Relaxed structures: amorphous SiO2/HfO2 with an oxide layer of 75% Ba and 25% Te

Each slab has the added oxide between SiO2 below and HfO2 above. Learned potentials melted, quenched and relaxed it. DFT then relaxed only its middle, for up to 12 steps.

A slab (Ba6Hf24O106Si24Te2), relaxed in r2SCAN:
162
Lattice="10.5 0 0 0 10.5 0 0 0 30" pbc="T T F"
O 3.771 7.743 5.323
O 9.585 5.311 5.426
O 9.465 2.635 5.549
O 9.933 0.17 5.601
O 1.26 6.575 5.6
O 5.697 9.625 5.603
O 1.648 9.165 5.701
O 7.476 1.032 5.964
Si 2.315 7.725 6.019
O 9.752 8.157 5.979
O 6.062 6.858 6.094
Si 5.131 8.196 6.11
Si 10.224 6.617 6.164
Si 9.016 1.282 6.317
O 4.958 1.707 6.3
Si 0.182 9.459 6.317
Si 6.038 0.501 6.426
Si 9.757 3.975 6.354
O 5.662 4.224 6.668
O 0.708 3.971 7.072
Si 4.71 3.021 7.238
O 3.136 3.356 7.266
Si 5.891 5.716 7.268
O 8.655 4.036 7.543
O 2.402 7.455 7.629
O 9.818 6.382 7.736
O 4.741 8.423 7.681
O 9.345 1.273 7.938
O 0.458 9.829 7.893
O 6.136 0.165 7.986
Si 1.774 3.389 8.137
O 4.539 5.926 8.16
O 7.151 5.95 8.257
Si 8.667 5.42 8.377
Si 3.788 7.325 8.436
O 1.317 1.88 8.568
Si 0.189 0.711 8.726
O 5.104 2.772 8.782
O 2.057 4.21 9.498
Si 5.878 0.013 9.578
O 4.314 10.213 9.858
O 8.785 5.281 10.002
O 3.495 7.681 9.955
O 6.754 9.28 10.192
O 0.064 0.323 10.285
Si 5.481 2.865 10.305
O 6.209 1.383 10.498
O 6.561 3.984 10.765
Si 3.71 9.043 10.819
O 6.696 6.694 11.035
O 4.08 3.15 11.065
Si 2.532 3.881 11.054
Si 7.545 5.288 11.144
O 2.344 9.616 11.39
Si 6.441 8.255 11.454
O 1.542 2.71 11.587
Si 0.752 9.993 11.607
O 4.884 8.595 11.866
O 10.436 8.691 11.917
O 2.521 5.126 12.008
Ba 8.686 1.94 12.224
O 8.23 4.986 12.535
Ba 0.192 6.319 12.517
O 7.376 8.63 12.679
O 0.723 0.639 12.761
Si 1.231 2.182 13.138
O 10.44 2.955 13.73
Ba 4.651 3.438 13.715
O 8.801 10.415 14.039
O 6.849 1.808 14.126
O 2.479 2.267 14.121
Si 8.185 8.889 14.066
O 9.033 7.63 14.505
O 5.075 5.525 14.975
O 6.996 9.339 15.226
Te 7.536 0.736 15.49
Ba 8.138 5.369 15.457
O 5.151 3.376 16.432
O 5.76 0.776 16.484
Ba 1.123 2.867 16.473
Si 4.905 5.046 16.505
Ba 4.855 8.23 16.676
Te 0.749 9.106 16.797
O 10.328 0.222 16.891
O 10.05 4.984 16.972
O 3.459 5.458 17.101
Si 4.917 1.981 17.233
O 6.219 5.721 17.214
O 2.533 9.561 17.155
O 3.368 1.62 17.377
O 0.423 8.941 18.63
O 5.447 1.936 18.774
O 1.481 4.034 18.778
O 8.144 4.235 18.878
Hf 9.988 5.362 18.883
O 8.336 6.752 18.924
O 8.159 9.502 18.909
O 4.841 9.801 18.885
Hf 2.996 0.302 19.003
O 1.168 1.246 19.023
O 8.285 1.501 18.992
O 1.266 6.583 18.961
O 4.726 7.02 18.988
O 4.814 4.422 19.082
Hf 3.007 5.437 19.211
Hf 9.858 0.21 19.316
Hf 6.585 5.506 19.29
Hf 6.613 0.223 19.427
O 2.757 9.229 20.26
Hf 1.302 2.841 20.424
Hf 8.3 2.936 20.462
Hf 4.839 3.013 20.536
O 10.09 3.982 20.475
Hf 1.125 7.934 20.469
Hf 8.271 8.072 20.471
Hf 4.657 8.241 20.494
O 3.231 1.465 20.676
O 3.005 4.011 20.774
O 6.578 4.051 20.83
O 6.477 9.262 20.794
O 9.985 9.307 20.784
O 9.996 1.504 20.943
O 9.979 6.729 20.927
O 2.997 6.768 20.931
O 6.538 6.768 20.918
O 6.522 1.491 20.981
O 1.266 2.631 22.593
O 4.771 2.63 22.587
O 8.27 2.631 22.59
O 1.271 7.882 22.603
O 4.773 7.883 22.603
O 8.274 7.885 22.605
O 1.27 0.104 22.791
O 4.771 0.103 22.79
O 8.271 0.104 22.798
O 1.272 5.356 22.791
O 4.772 5.356 22.786
O 8.271 5.359 22.792
Hf 3.021 1.22 23.073
Hf 6.52 1.219 23.075
Hf 10.02 1.222 23.079
Hf 3.022 6.473 23.084
Hf 6.521 6.474 23.083
Hf 10.022 6.474 23.085
Hf 1.27 3.885 24.177
Hf 4.771 3.883 24.172
Hf 8.269 3.883 24.175
Hf 1.27 9.138 24.186
Hf 4.77 9.137 24.187
Hf 8.271 9.136 24.19
O 3.022 2.592 24.543
O 6.519 2.589 24.544
O 10.017 2.591 24.55
O 3.022 5.032 24.605
O 6.518 5.03 24.605
O 10.02 5.032 24.605
O 3.021 7.844 24.557
O 6.522 7.841 24.559
O 10.023 7.843 24.561
O 3.02 10.287 24.608
O 6.517 10.285 24.611
O 10.021 10.287 24.612

A slab (Ba6Hf24O106Si24Te2), relaxed in r2SCAN:
162
Lattice="10.5 0 0 0 10.5 0 0 0 30" pbc="T T F"
O 0.125 0.099 5.343
O 0.422 7.996 5.4
O 2.744 9.601 5.55
O 8.546 9.056 5.646
O 8.246 1.367 5.767
Si 1.164 9.407 5.808
O 8.871 6.288 5.91
Si 9.131 0.048 6.049
O 7.656 3.997 5.951
Si 9.46 7.758 6.13
O 4.395 0.877 6.499
O 6.388 6.367 6.487
O 4.925 8.612 6.564
Si 7.702 5.45 6.686
Si 3.871 9.848 6.734
Si 7.792 2.586 6.757
O 3.899 6.18 7.207
Si 5.206 7.167 7.247
O 3.931 3.467 7.311
O 6.352 2.299 7.41
O 1.158 9.436 7.42
Si 4.771 2.083 7.543
O 9.299 10.493 7.679
O 9.624 7.905 7.766
O 8.867 2.793 7.968
Si 3.706 4.853 8.142
Si 10.282 9.322 8.226
O 7.91 5.144 8.291
O 3.472 9.816 8.322
O 2.251 5.004 8.841
O 5.641 7.363 8.812
O 4.45 1.598 9.056
Si 8.786 3.986 9.079
O 10.312 4.417 9.259
O 4.843 4.969 9.351
Si 3.888 0.163 9.631
O 10.296 9.329 9.812
Si 1.201 4.651 10.008
Si 5.207 6.429 10.044
O 2.582 0.339 10.539
O 8.146 3.588 10.51
O 5.083 10.17 10.601
O 1.738 3.351 10.851
O 3.936 7.036 10.882
O 1.11 5.901 11.021
O 6.385 6.315 11.157
Si 10.181 9.185 11.409
Ba 5.633 2.823 11.463
O 9.286 7.942 11.934
O 1.212 9.026 11.936
O 3.622 4.718 11.974
Si 2.22 10.294 12.042
Si 8.687 3.77 12.133
O 9.645 5.05 12.143
O 9.513 10.498 12.059
Si 2.474 3.552 12.313
Si 3.533 6.307 12.31
Si 5.183 10.014 12.255
O 9.655 2.506 12.433
O 6.071 8.666 12.473
Si 0.644 5.689 12.621
Si 6.24 7.08 12.605
O 1.346 0.95 12.752
O 3.603 9.809 12.75
O 3.416 2.435 12.908
O 5.796 0.753 12.998
Si 10.219 1.117 13.014
O 7.362 3.815 13.003
O 2.159 6.587 13.052
O 1.34 4.263 13.297
O 4.854 6.54 13.309
O 7.534 6.753 13.532
Si 9.034 7.473 13.478
O 10.345 6.564 13.853
O 8.945 8.689 14.534
O 10.113 1.04 14.585
Ba 4.402 1.809 15.23
O 2.435 8.321 15.151
Ba 1.919 5.774 15.683
Ba 6.8 5.069 15.768
Ba 0.135 2.755 16.148
Te 3.988 8.734 16.07
Te 7.563 8.784 16.089
Ba 0.495 9.571 16.167
O 3.104 3.596 16.471
O 8.406 3.605 16.641
O 8.409 7.139 16.569
O 8.476 10.313 16.625
O 3.143 10.426 16.575
O 3.902 6.966 16.771
O 7.143 8.784 18.184
O 1.853 1.717 18.27
O 1.908 5.394 18.281
O 4.477 8.928 18.278
O 9.712 1.75 18.401
O 4.423 1.778 18.394
O 7.182 1.757 18.449
O 7.162 5.308 18.369
O 1.964 8.711 18.374
Hf 3.162 3.519 18.516
O 9.703 5.306 18.453
O 9.703 8.766 18.497
O 4.428 5.214 18.55
Hf 3.107 0.103 18.732
Hf 8.35 3.526 18.656
Hf 8.443 6.973 18.741
Hf 8.39 0.102 18.769
Hf 3.158 6.966 18.801
Hf 0.55 1.796 19.945
Hf 5.767 1.804 19.944
Hf 0.559 5.262 19.945
Hf 5.784 8.801 19.921
O 1.694 3.535 20.016
Hf 5.814 5.248 19.973
Hf 0.578 8.745 19.98
O 6.941 7.096 20.121
O 1.665 0.026 20.172
O 6.918 3.541 20.17
O 1.691 6.996 20.245
O 6.923 10.457 20.178
O 4.389 0.007 20.367
O 9.652 0.058 20.402
O 4.409 3.469 20.386
O 9.673 3.508 20.37
O 9.664 7.017 20.412
O 4.42 7.115 20.371
O 0.304 1.774 22.076
O 5.551 1.773 22.064
O 0.303 5.276 22.077
O 5.552 5.28 22.069
O 0.304 8.771 22.076
O 5.551 8.773 22.066
O 3.025 1.773 22.262
O 8.276 1.774 22.265
O 3.022 5.276 22.256
O 8.277 5.275 22.266
O 3.021 8.77 22.262
O 8.275 8.774 22.268
Hf 4.139 0.022 22.546
Hf 4.141 3.526 22.544
Hf 4.142 7.024 22.548
Hf 9.392 0.024 22.558
Hf 9.394 3.524 22.556
Hf 9.394 7.026 22.56
Hf 1.559 1.772 23.657
Hf 6.802 1.773 23.65
Hf 1.56 5.273 23.657
Hf 6.806 5.274 23.653
Hf 1.557 8.771 23.66
Hf 6.801 8.774 23.654
O 0.265 0.025 24.029
O 5.508 0.025 24.019
O 0.263 3.524 24.03
O 5.509 3.525 24.018
O 0.261 7.03 24.036
O 5.507 7.033 24.027
O 2.707 0.021 24.079
O 7.95 0.024 24.082
O 2.706 3.526 24.073
O 7.95 3.524 24.077
O 2.706 7.019 24.08
O 7.949 7.022 24.081

A slab (Ba6Hf24O106Si24Te2), relaxed in r2SCAN:
162
Lattice="10.5 0 0 0 10.5 0 0 0 30" pbc="T T F"
O 7.008 1.477 5.346
O 7.602 4.289 5.38
O 7.91 9.407 5.432
O 3.692 1.853 5.547
O 3.615 4.779 5.647
O 8.846 6.849 5.605
O 2.352 7.379 5.722
O 5.194 10.15 5.751
O 0.074 8.82 5.955
O 2.514 9.981 6.049
Si 6.789 10.482 5.991
Si 7.038 2.917 6.116
Si 9.007 8.393 6.158
Si 3.836 0.393 6.301
Si 3.943 3.288 6.301
Si 7.943 5.652 6.252
Si 1.629 8.667 6.443
Si 2.973 6.073 6.47
O 6.534 6.389 6.564
O 5.534 3.272 6.657
O 1.665 5.462 7.221
O 8.116 2.613 7.282
O 2.869 3.189 7.531
O 4.109 6.675 7.476
O 8.678 5.124 7.616
O 6.96 10.434 7.612
O 0.127 3.354 7.835
O 8.649 8.45 7.756
O 3.984 0.674 7.906
Si 5.672 6.67 7.895
Si 1.584 4.051 7.999
Si 9.042 3.619 8.13
O 1.655 8.47 8.069
Si 7.398 9.168 8.532
O 6.181 8.06 8.591
O 5.913 5.393 8.864
Si 3.704 0.534 9.478
Si 1.305 9.069 9.538
O 1.853 4.356 9.579
O 8.888 3.346 9.707
O 2.278 10.329 9.707
O 3.713 2.073 9.96
O 10.361 9.691 9.965
O 7.798 9.761 9.974
Si 5.741 5.351 10.488
O 1.542 7.775 10.505
O 4.74 10.294 10.502
O 5.6 3.754 10.88
O 9.819 6.176 10.861
Si 9.087 10.133 10.88
O 7.219 5.774 11.017
Si 9.461 2.848 11.137
O 4.573 6.186 11.098
Si 4.389 2.782 11.228
Si 1.786 4.087 11.159
O 9.138 1.242 11.293
O 0.568 3.017 11.377
Si 0.702 6.788 11.466
Si 8.58 5.583 11.781
O 3.121 3.542 11.913
O 1.583 5.513 11.912
Si 4.641 0.089 12.14
O 8.818 3.983 12.159
O 8.989 9.245 12.235
O 4.966 1.708 12.309
O 2.973 0.001 12.412
O 0.419 7.63 12.826
O 8.569 6.572 13.081
Ba 3.862 7.455 13.071
O 5.361 9.584 13.087
Si 9.372 8.018 13.27
Te 1.756 0.53 13.805
O 2.707 1.855 14.706
Ba 4.908 3.526 14.755
O 9.25 8.43 14.777
O 2.03 9.582 14.893
O 5.567 6.212 14.989
O 6.238 1.227 15.125
O 2.957 6.007 15.243
Te 4.916 0.231 15.947
Ba 8.513 0.141 16.043
Si 4.33 6.344 16.017
Ba 7.944 6.798 16.52
Ba 1.291 7.664 16.57
O 4.194 7.846 16.679
O 4.531 1.758 17.045
Ba 1.478 3.168 16.962
O 4.536 5.16 17.104
O 6.04 9.764 17.172
O 9.911 1.783 17.295
O 9.587 8.79 17.424
O 10.253 5.42 17.457
Hf 4.892 8.535 18.534
O 2.206 1.334 18.719
O 6.134 6.834 18.677
O 8.21 0.106 19.016
O 5.608 3.5 19.043
O 8.316 3.571 19.049
O 3.109 3.781 19.002
Hf 4.211 1.891 19.071
O 3.505 7.078 19.092
O 4.005 10.25 19.113
Hf 9.499 1.783 19.183
Hf 4.651 5.274 19.157
Hf 9.715 5.122 19.315
O 8.786 7.022 19.261
Hf 9.65 8.995 19.327
O 1.1 8.467 19.508
O 0.319 3.278 19.655
O 0.125 0.275 20.054
Hf 2.123 0.046 20.269
O 6.051 8.809 20.271
O 0.858 5.614 20.383
O 5.792 1.548 20.465
Hf 7.196 7.006 20.541
Hf 6.98 3.496 20.569
Hf 1.973 3.764 20.633
Hf 2.2 7.165 20.605
Hf 7.046 0.035 20.676
O 5.971 5.349 20.75
O 3.026 1.88 21.031
O 8.333 1.836 21.072
O 8.447 5.247 21.081
O 3.296 5.339 21.061
O 8.465 8.834 21.096
O 3.09 8.886 21.166
O 1.986 0.094 22.732
O 7.236 0.077 22.731
O 1.987 3.588 22.725
O 7.236 3.578 22.726
O 1.986 7.096 22.728
O 7.236 7.081 22.729
O 4.516 0.085 22.924
O 9.765 0.087 22.927
O 4.515 3.585 22.921
O 9.765 3.585 22.927
O 4.515 7.088 22.923
O 9.763 7.09 22.928
Hf 3.4 1.836 23.21
Hf 8.651 1.835 23.212
Hf 3.403 5.337 23.206
Hf 8.653 5.334 23.212
Hf 3.399 8.838 23.214
Hf 8.649 8.837 23.215
Hf 0.736 0.09 24.318
Hf 5.985 0.08 24.315
Hf 0.741 3.588 24.313
Hf 5.988 3.58 24.311
Hf 0.738 7.091 24.315
Hf 5.986 7.081 24.314
O 2.034 1.843 24.687
O 4.839 1.833 24.738
O 7.28 1.829 24.684
O 10.09 1.84 24.743
O 2.037 5.34 24.679
O 4.843 5.334 24.735
O 7.285 5.325 24.684
O 10.096 5.339 24.738
O 2.031 8.842 24.689
O 4.838 8.833 24.742
O 7.28 8.826 24.689
O 10.089 8.842 24.744

A slab (Ba6Hf24O106Si24Te2), relaxed in r2SCAN:
162
Lattice="10.5 0 0 0 10.5 0 0 0 30" pbc="T T F"
O 0.666 5.363 5.323
O 9.705 2.914 5.405
O 2.442 7.147 5.692
O 10.183 0.298 5.832
O 4.953 0.424 5.763
O 7.594 1.298 5.843
O 0.193 8.203 5.929
O 2.316 9.972 5.929
Si 10.303 4.247 6.138
Si 0.956 6.766 6.146
Si 9.18 1.547 6.181
O 4.221 5.457 6.171
O 5.508 2.968 6.298
Si 6.073 1.426 6.445
O 6.653 5.391 6.436
O 4.506 8.368 6.391
Si 0.749 9.684 6.395
Si 3.874 9.891 6.466
O 9.153 5.271 6.597
Si 3.725 6.947 6.628
Si 5.353 4.503 6.815
Si 7.882 5.614 7.442
O 0.578 3.699 7.459
O 0.909 6.389 7.745
O 9.308 1.839 7.78
O 6.154 0.969 8.011
O 0.769 9.697 8.028
O 3.804 10.355 8.03
O 7.91 7.113 8.092
O 3.369 6.848 8.225
O 5.13 4.514 8.437
Si 10.492 2.656 8.555
O 7.689 4.542 8.663
O 1.204 1.643 8.933
Si 2.011 6.292 8.931
Si 4.909 0.551 8.98
Si 0.749 0.109 9.352
Si 6.325 4.766 9.511
O 4.395 1.954 9.642
O 2.274 4.841 9.629
Si 7.838 7.193 9.727
O 9.705 0.046 9.856
O 9.933 3.388 9.863
O 6.435 6.323 10.082
O 1.48 7.245 10.143
O 5.262 10.092 10.237
O 7.862 8.681 10.3
O 9.026 6.402 10.471
O 1.762 10.127 10.501
O 6.142 3.736 10.713
Si 8.577 10.032 10.905
Si 4.907 2.697 10.98
O 7.366 0.53 11.194
Si 2.457 4.492 11.213
Si 10.148 3.349 11.46
O 3.729 3.611 11.568
Si 5.807 0.073 11.757
O 1.182 3.734 11.801
Si 1.535 7.079 11.758
O 9.897 1.883 12.016
O 2.669 5.912 12.002
Si 2.263 9.975 12.037
O 5.373 1.661 12.106
Si 9.158 6.086 12.081
O 9.193 4.445 12.151
O 9.429 9.819 12.3
O 3.755 10.334 12.345
O 0.168 6.607 12.455
O 2.044 8.404 12.481
Ba 5.454 7.071 12.658
O 1.284 0.344 13.036
Si 10.165 0.62 13.011
O 8.05 6.69 13.021
O 6.124 9.588 12.981
Te 7.158 3.016 13.875
O 5.931 4.473 13.987
O 9.577 0.937 14.432
Ba 3.971 0.79 14.797
O 4.352 6.591 14.847
O 6.372 1.737 15.022
O 8.375 3.72 15.064
Ba 7.813 9.971 15.361
Te 4.471 4.958 15.705
Ba 8.249 6.142 15.749
Ba 1.536 7.747 16.292
Ba 10.101 2.506 16.484
O 2.897 10.015 16.571
O 9.84 9.376 16.693
O 10.092 5.064 16.79
O 5.983 5.307 16.796
O 3.187 5.571 17
O 8.096 0.813 18.326
O 1.003 0.858 18.355
O 4.768 0.964 18.399
O 1.125 3.549 18.543
O 8.177 3.548 18.485
O 8.139 6.085 18.469
O 7.885 8.813 18.511
O 4.7 8.909 18.532
Hf 2.904 10.225 18.537
O 4.603 3.844 18.628
O 1.124 6.146 18.614
O 1.267 8.823 18.562
Hf 9.873 10.01 18.581
Hf 2.716 4.828 18.85
Hf 6.516 4.777 18.764
Hf 9.896 4.997 18.791
Hf 6.372 10.23 18.964
O 6.146 6.405 19.91
Hf 1.077 2.16 20.048
Hf 8.192 2.216 20.047
Hf 4.613 2.305 20.02
Hf 8.08 7.501 20.003
O 2.886 1.167 20.086
O 3.09 6.394 20.056
Hf 1.135 7.542 20.086
Hf 4.592 7.719 20.133
O 9.84 1.073 20.22
O 9.835 6.422 20.3
O 6.404 1.145 20.364
O 9.847 8.878 20.373
O 2.854 3.631 20.544
O 9.873 3.626 20.493
O 6.426 3.657 20.485
O 2.888 8.939 20.521
O 6.37 8.924 20.576
O 1.121 2.504 22.189
O 4.624 2.502 22.184
O 8.123 2.506 22.183
O 1.13 7.755 22.17
O 4.624 7.753 22.181
O 8.123 7.755 22.174
O 1.129 5.029 22.373
O 4.627 5.029 22.374
O 8.127 5.033 22.372
O 1.127 10.284 22.367
O 4.628 10.28 22.38
O 8.125 10.283 22.375
Hf 2.877 3.914 22.667
Hf 6.377 3.916 22.663
Hf 9.876 3.917 22.668
Hf 2.876 9.166 22.659
Hf 6.377 9.167 22.665
Hf 9.876 9.17 22.653
Hf 1.126 1.249 23.768
Hf 4.627 1.252 23.769
Hf 8.127 1.254 23.767
Hf 1.129 6.506 23.757
Hf 4.628 6.5 23.764
Hf 8.128 6.505 23.759
O 2.876 2.546 24.143
O 6.374 2.546 24.138
O 9.87 2.55 24.145
O 2.871 7.798 24.134
O 6.38 7.795 24.137
O 9.878 7.801 24.124
O 2.873 0.104 24.188
O 6.379 0.104 24.195
O 9.879 0.106 24.185
O 2.879 5.356 24.189
O 6.378 5.354 24.187
O 9.878 5.361 24.187

A slab (Ba6Hf24O106Si24Te2), relaxed in r2SCAN:
162
Lattice="10.5 0 0 0 10.5 0 0 0 30" pbc="T T F"
O 9.567 7.525 5.275
O 6.724 8.22 5.254
O 1.742 6.793 5.731
O 4.538 7.1 5.775
Si 8.147 7.855 6.043
Si 5.357 8.448 6.192
Si 0.199 6.823 6.253
O 7.968 3.675 6.424
O 10.166 5.298 6.503
Si 3.17 6.574 6.503
O 4.016 9.436 6.534
O 6.979 1.038 6.716
O 5.403 3.307 6.704
O 3.407 5.007 6.755
O 8.493 9.266 6.825
O 7.877 6.436 6.888
Si 6.842 2.643 7.052
Si 8.683 5.002 7.109
O 6.141 8.973 7.549
Si 7.304 10.127 7.537
Si 4.506 4.257 7.67
O 0.11 7.643 7.655
O 3.148 7.397 7.908
Si 3.329 9.028 7.983
O 1.824 9.548 8.232
O 5.345 5.358 8.584
O 6.963 2.756 8.662
O 3.683 3.305 8.682
O 8.854 4.557 8.683
Si 0.592 8.653 8.819
O 7.638 0.006 9.063
O 9.391 1.949 9.309
O 4.172 9.455 9.298
O 10.077 9.801 9.303
Si 8.377 3.214 9.453
Si 9.021 0.387 9.86
O 2.188 5.332 9.941
Si 2.957 3.998 10.055
Si 5.334 5.63 10.184
Ba 5.448 1.416 10.297
O 0.907 7.934 10.251
O 4.64 7.102 10.398
Si 4.851 8.677 10.628
O 6.813 5.793 10.749
O 4.454 4.374 10.826
O 2.212 2.839 10.951
O 7.894 3.319 10.987
O 6.305 9.312 10.952
O 8.391 0.249 11.33
O 9.065 8.396 11.401
Si 0.157 8.419 11.661
O 3.929 9.031 11.921
O 10.238 3.532 12.038
Si 7.72 9.151 11.988
O 0.722 9.935 11.959
Si 1.298 3.112 12.344
Ba 2.741 6.474 12.331
Si 8.673 3.719 12.406
Si 6.906 6.1 12.404
O 4.47 1.075 12.474
O 7.12 7.669 12.643
O 8.277 5.244 12.798
O 0.547 7.508 12.903
O 5.545 5.576 13.017
O 1.259 1.702 13.135
Si 4.054 10.185 13.106
O 2.064 4.211 13.204
Si 1.095 0.111 13.395
O 8.073 2.748 13.546
O 7.695 9.838 13.506
Ba 4.454 3.357 13.677
O 2.62 10.101 13.858
O 5.13 9.753 14.252
O 0.122 10.283 14.598
Si 6.681 10.073 14.751
O 6.733 1.17 15.119
Si 7.501 2.619 15.089
Ba 9.794 7.93 15.146
O 6.396 3.788 15.355
O 3.167 2.607 15.861
O 6.895 9.098 16.034
O 8.693 2.787 16.141
O 4.551 6.491 16.078
O 0.379 4.194 16.21
Te 2.234 4.365 16.526
Ba 3.85 8.927 16.536
O 7.753 6.303 16.626
Hf 5.838 5.249 16.714
Ba 0.254 1.119 16.76
O 1.357 8.206 16.778
Hf 9.029 4.553 17.256
Hf 3.934 2.042 17.704
Hf 7.4 7.989 17.787
O 9.051 9.077 17.767
O 4.748 3.922 17.873
O 2.011 3.106 17.98
O 2.609 0.472 18.11
O 5.552 0.997 18.061
O 7.214 4.279 18.059
O 10.055 6.165 18.051
O 2.275 5.419 18.285
Hf 1.32 7.175 18.426
O 5.817 6.354 18.705
O 5.794 8.944 18.859
O 9.494 0.883 19.033
O 3.244 7.854 18.977
O 9.537 3.857 19.051
Hf 6.111 4.135 19.711
O 8.171 7.596 19.668
O 3.725 2.326 19.785
Hf 9.425 9.38 19.76
Hf 6.027 0.592 19.945
Hf 2.375 4.03 19.882
Te 4.852 7.566 19.899
O 0.201 7.762 19.965
Hf 2.379 0.715 20.1
O 7.054 2.373 20.098
Hf 9.444 6.019 20.062
Hf 9.488 2.302 20.276
O 1.055 2.383 20.312
O 4.22 4.849 20.51
O 7.699 5.014 20.62
O 0.761 5.083 20.6
O 7.686 10.144 20.579
O 0.723 10.175 20.578
O 4.214 10.274 20.571
O 2.45 1.069 22.222
O 5.962 1.07 22.219
O 9.455 1.076 22.22
O 2.459 6.319 22.215
O 5.954 6.321 22.217
O 9.454 6.324 22.214
O 2.456 3.789 22.41
O 5.955 3.791 22.407
O 9.455 3.796 22.415
O 2.453 9.041 22.412
O 5.955 9.043 22.416
O 9.454 9.046 22.411
Hf 0.706 4.908 22.697
Hf 4.205 4.907 22.698
Hf 7.704 4.91 22.697
Hf 0.704 10.161 22.703
Hf 4.204 10.156 22.702
Hf 7.704 10.162 22.704
Hf 2.454 2.322 23.805
Hf 5.956 2.324 23.802
Hf 9.455 2.323 23.806
Hf 2.453 7.569 23.8
Hf 5.954 7.571 23.803
Hf 9.453 7.574 23.799
O 0.702 1.028 24.18
O 4.207 1.027 24.172
O 7.709 1.029 24.18
O 0.706 3.471 24.229
O 4.205 3.469 24.228
O 7.702 3.472 24.226
O 0.707 6.277 24.169
O 4.205 6.275 24.172
O 7.703 6.278 24.172
O 0.702 8.719 24.227
O 4.201 8.717 24.231
O 7.705 8.72 24.229

A slab (Ba6Hf24O106Si24Te2), relaxed in r2SCAN:
162
Lattice="10.5 0 0 0 10.5 0 0 0 30" pbc="T T F"
O 8.241 4.316 5.317
O 5.349 4.508 5.449
O 0.232 5.026 5.436
O 10.277 2.437 5.838
O 2.716 5.594 5.85
O 0.695 7.567 5.906
Si 9.689 3.949 6.022
Si 6.854 4.629 6.131
O 0.072 10.287 6.085
O 8.18 1.117 6.278
Si 1.188 6.043 6.253
O 2.595 9.152 6.265
Si 3.985 4.705 6.375
O 5.634 1.477 6.498
Si 9.772 1.103 6.636
O 3.477 3.138 6.613
O 6.851 6.189 6.641
Si 0.996 9.025 6.573
O 5.046 8.304 7.078
Si 7.044 1.832 7.193
Si 4.295 1.884 7.31
O 6.988 3.467 7.283
Si 3.743 9.258 7.414
O 3.729 0.395 7.628
O 9.613 4.097 7.649
O 4.532 5.652 7.625
Si 5.669 6.847 7.58
O 0.929 5.877 7.864
O 0.747 9.041 8.184
O 9.845 1.242 8.288
O 7.288 1.22 8.689
O 4.702 2.615 8.695
Si 10.188 5.199 8.688
O 3.22 8.6 8.807
O 8.946 6.193 8.972
O 6.398 7.083 9.006
Si 8.714 0.985 9.424
Si 1.716 8.631 9.445
O 0.375 4.416 9.898
Si 7.676 6.607 9.911
O 1.339 7.211 10.139
O 8.76 10.059 10.135
Si 4.382 2.619 10.286
O 8.945 2.207 10.437
O 2.799 3.093 10.611
O 7.254 5.258 10.704
O 1.812 9.662 10.731
O 4.563 1.109 10.808
Si 1.379 3.856 11.002
O 5.459 3.504 11.125
O 7.784 7.712 11.081
Si 1.335 6.727 11.718
O 1.918 5.173 11.823
O 0.421 2.891 11.931
Si 6.738 4.241 11.851
O 6.574 10.112 11.861
Si 9.294 2.342 12.005
Te 8.446 9.43 12.079
Si 5.176 0.417 12.156
Si 2.487 9.338 12.182
O 4.078 9.665 12.312
O 8.087 3.438 12.415
O 10.441 6.88 12.4
O 2.506 7.705 12.4
Ba 5.531 7.435 12.58
O 9.045 0.985 12.811
O 6.269 5.005 13.182
O 1.697 10.162 13.321
O 5.106 1.412 13.39
O 7.656 8.495 13.702
Ba 2.593 2.673 13.838
Ba 8.95 5.833 13.973
O 10.163 3.431 14.381
Si 1.497 10.119 14.97
Ba 6.533 2.658 15.15
O 0.956 1.119 15.355
O 0.553 8.963 15.491
O 3.058 9.931 15.527
O 2.763 4.404 15.62
O 8.701 1.46 15.959
Te 10.135 2.62 16.024
Ba 8.541 9.357 16.065
O 3.503 1.855 16.306
O 9.287 6.807 16.503
O 8.594 4.221 16.586
Si 3.678 0.305 16.793
O 5.285 0.18 17.078
O 5.432 4.034 17.088
Hf 3.477 3.668 17.181
Si 8.861 5.573 17.416
Ba 1.315 7.505 17.486
O 2.658 10.303 18.027
O 2.482 5.091 18.494
O 7.633 5.938 18.478
O 10.062 5.362 18.584
O 2.171 2.407 18.723
O 7.468 9.134 18.66
O 10.303 9.507 18.678
O 7.29 2.141 18.754
O 4.782 2.254 18.885
Hf 6.111 0.408 19.028
O 10.184 2.243 18.977
Hf 6.122 3.877 19.021
O 5.088 5.813 19.015
O 4.95 9.063 19.014
Hf 0.963 0.586 19.12
Hf 0.961 3.935 19.33
Hf 6.225 7.504 19.295
O 2.524 7.523 19.956
Hf 8.953 9.207 20.246
Hf 8.665 2.173 20.333
Hf 3.536 5.763 20.316
Hf 3.518 2.229 20.424
O 7.691 4.057 20.378
Hf 8.889 5.804 20.412
Hf 3.537 9.178 20.396
O 7.669 0.38 20.484
O 2.349 0.421 20.568
O 7.62 7.445 20.663
O 4.917 0.5 20.763
O 10.179 0.452 20.814
O 4.911 3.933 20.768
O 2.354 3.999 20.78
O 10.115 7.441 20.767
O 10.166 4.082 20.875
O 4.891 7.466 20.912
O 3.76 2.227 22.48
O 9.009 2.221 22.481
O 3.759 5.722 22.48
O 9.008 5.725 22.48
O 3.758 9.221 22.479
O 9.008 9.223 22.481
O 1.039 2.222 22.677
O 6.287 2.222 22.678
O 1.037 5.718 22.677
O 6.287 5.724 22.676
O 1.035 9.221 22.677
O 6.288 9.223 22.677
Hf 5.176 0.472 22.961
Hf 10.424 0.472 22.963
Hf 5.173 3.973 22.964
Hf 10.424 3.97 22.964
Hf 5.173 7.473 22.962
Hf 10.423 7.469 22.963
Hf 2.511 2.221 24.067
Hf 7.761 2.222 24.067
Hf 2.511 5.719 24.067
Hf 7.76 5.722 24.066
Hf 2.51 9.22 24.064
Hf 7.762 9.222 24.068
O 3.808 0.473 24.432
O 9.058 0.475 24.439
O 3.807 3.975 24.439
O 9.055 3.973 24.435
O 3.808 7.472 24.437
O 9.059 7.472 24.439
O 1.366 0.472 24.49
O 6.616 0.472 24.492
O 1.364 3.97 24.493
O 6.614 3.974 24.491
O 1.367 7.47 24.487
O 6.616 7.475 24.49
